Relaxed point defects in LaNiIr (Imma)

Each is one defect in a periodic cell, named by the atoms that it adds and removes. Nearby atoms may have rearranged, and its site needn't be the most stable one. Unless it was free, the lattice is the bulk crystal's, which may come from another functional.

One La vacancy (Ir16La15Ni16), relaxed in r2SCAN:
47
Lattice="10.3701 0 0 -5.185 5.4896 -7.4203 5.185 5.4896 7.4203" pbc="T T T"
Ir 5.185 5.49 -7.398
La 0 4.14 -4.65
La 5.185 4.645 -4.266
Ir -2.52 5.483 -3.739
Ir 2.52 5.483 -3.739
La 0 6.862 -2.693
Ni -1.285 4.104 -1.851
Ni 1.285 4.104 -1.851
Ni 3.869 4.053 -1.809
Ni 6.501 4.053 -1.809
La 2.979 6.862 -1.192
La 7.391 6.862 -1.192
La 2.616 1.372 -0.892
La 7.755 1.372 -0.892
Ir 5.185 0.017 -0.015
Ir 5.185 2.728 -0.015
Ir 10.37 2.744 0.022
Ir 5.185 5.438 0.039
Ir 0 5.515 -0.018
Ir 0 8.208 -0.018
Ir 5.185 8.286 0.039
La 2.487 4.226 0.93
La 7.883 4.226 0.93
La 2.487 9.498 0.93
La 7.883 9.498 0.93
Ni 1.366 1.372 1.823
Ni 3.916 1.372 1.822
Ni 6.454 1.372 1.822
Ni 9.004 1.372 1.823
Ni 1.297 6.862 1.792
Ni 9.073 6.862 1.792
Ni 3.892 6.862 1.864
Ni 6.478 6.862 1.864
La 5.185 4.095 2.77
La 10.37 3.589 3.154
Ir 2.665 2.751 3.681
Ir 7.705 2.751 3.681
Ir 2.592 5.492 3.71
Ir 7.778 5.492 3.71
Ir 2.592 8.232 3.71
Ir 7.778 8.232 3.71
La 10.37 6.862 4.419
La 5.185 6.862 4.62
Ni 3.9 4.13 5.569
Ni 6.47 4.13 5.569
Ni 9.054 4.181 5.611
Ni 11.686 4.181 5.611

One Ni vacancy (Ir16La16Ni15), relaxed in r2SCAN:
47
Lattice="10.3701 0 0 -5.185 5.4896 -7.4203 5.185 5.4896 7.4203" pbc="T T T"
Ir -0.034 5.49 -7.408
Ni -1.225 6.862 -5.491
La 0.012 4.119 -4.606
La 5.186 4.142 -4.644
Ir 2.597 2.743 -3.702
Ir -2.514 5.511 -3.66
Ir 2.627 5.49 -3.722
Ir -2.514 8.213 -3.66
La 5.263 6.862 -2.856
La 0.084 6.862 -2.751
Ni -1.296 4.117 -1.855
Ni 3.889 4.117 -1.855
Ni 6.466 4.122 -1.864
Ni 1.312 4.112 -1.846
Ni 1.312 9.612 -1.846
La 7.693 1.372 -0.959
La 2.514 1.372 -0.855
La 2.65 6.862 -0.895
La 7.795 6.862 -0.872
Ir 5.151 2.745 0.012
Ir 10.291 2.723 -0.05
Ir 0.021 5.483 0.014
Ir 5.18 5.491 -0.008
Ir 0.021 8.241 0.014
Ir 5.18 8.233 -0.008
La 2.591 4.093 0.934
La 7.766 4.115 0.896
La 2.591 9.631 0.934
La 7.766 9.609 0.896
Ni 9.003 1.372 1.781
Ni 3.879 6.862 1.848
Ni 6.481 1.372 1.855
Ni 1.296 6.862 1.855
Ni 6.481 6.862 1.855
Ni 9.083 6.862 1.862
La 5.197 4.115 2.814
La 10.371 4.093 2.776
Ir 7.812 2.745 3.698
Ir 7.782 5.491 3.718
Ir 12.942 5.483 3.696
Ir 12.942 8.241 3.696
La 5.167 6.862 4.582
La 10.312 6.862 4.606
Ni 3.889 4.117 5.565
Ni 9.074 4.117 5.565
Ni 11.651 4.112 5.556
Ir 15.476 5.511 7.371

One Ir vacancy (Ir15La16Ni16), relaxed in r2SCAN:
47
Lattice="10.3701 0 0 -5.185 5.4896 -7.4203 5.185 5.4896 7.4203" pbc="T T T"
La 0 4.064 -4.659
La 5.185 4.16 -4.679
Ir -2.593 2.745 -3.71
Ir 2.593 2.745 -3.71
Ir -2.617 5.479 -3.749
Ir 2.617 5.479 -3.749
La 0 6.772 -2.869
La 5.185 6.872 -2.798
Ni -1.3 4.102 -1.868
Ni 1.3 4.102 -1.868
Ni 3.892 4.108 -1.869
Ni 6.478 4.108 -1.869
Ni -1.274 9.513 -1.89
Ni 1.274 9.513 -1.89
Ni 3.867 9.616 -1.833
Ni 6.503 9.616 -1.833
La 2.6 6.829 -0.921
La 7.77 6.829 -0.921
La 2.544 1.391 -0.846
La 7.826 1.391 -0.846
Ir 0 8.211 -0.063
Ir 5.185 0 0
Ir 5.185 2.74 -0.01
Ir 0 5.49 0
Ir 5.185 5.49 0
Ir 5.185 8.239 0.01
Ir 10.37 2.768 0.063
La 2.544 9.589 0.846
La 7.826 9.589 0.846
La 2.6 4.15 0.921
La 7.77 4.15 0.921
Ni 3.867 1.363 1.833
Ni 6.503 1.363 1.833
Ni 9.096 1.467 1.89
Ni 11.644 1.467 1.89
Ni 3.892 6.871 1.869
Ni 6.478 6.871 1.869
Ni 9.07 6.877 1.868
Ni 11.67 6.877 1.868
La 5.185 4.107 2.798
La 10.37 4.207 2.869
Ir 2.593 2.745 3.71
Ir 7.778 2.745 3.71
Ir 7.753 5.5 3.749
Ir 12.987 5.5 3.749
La 5.185 6.819 4.679
La 10.37 6.916 4.659
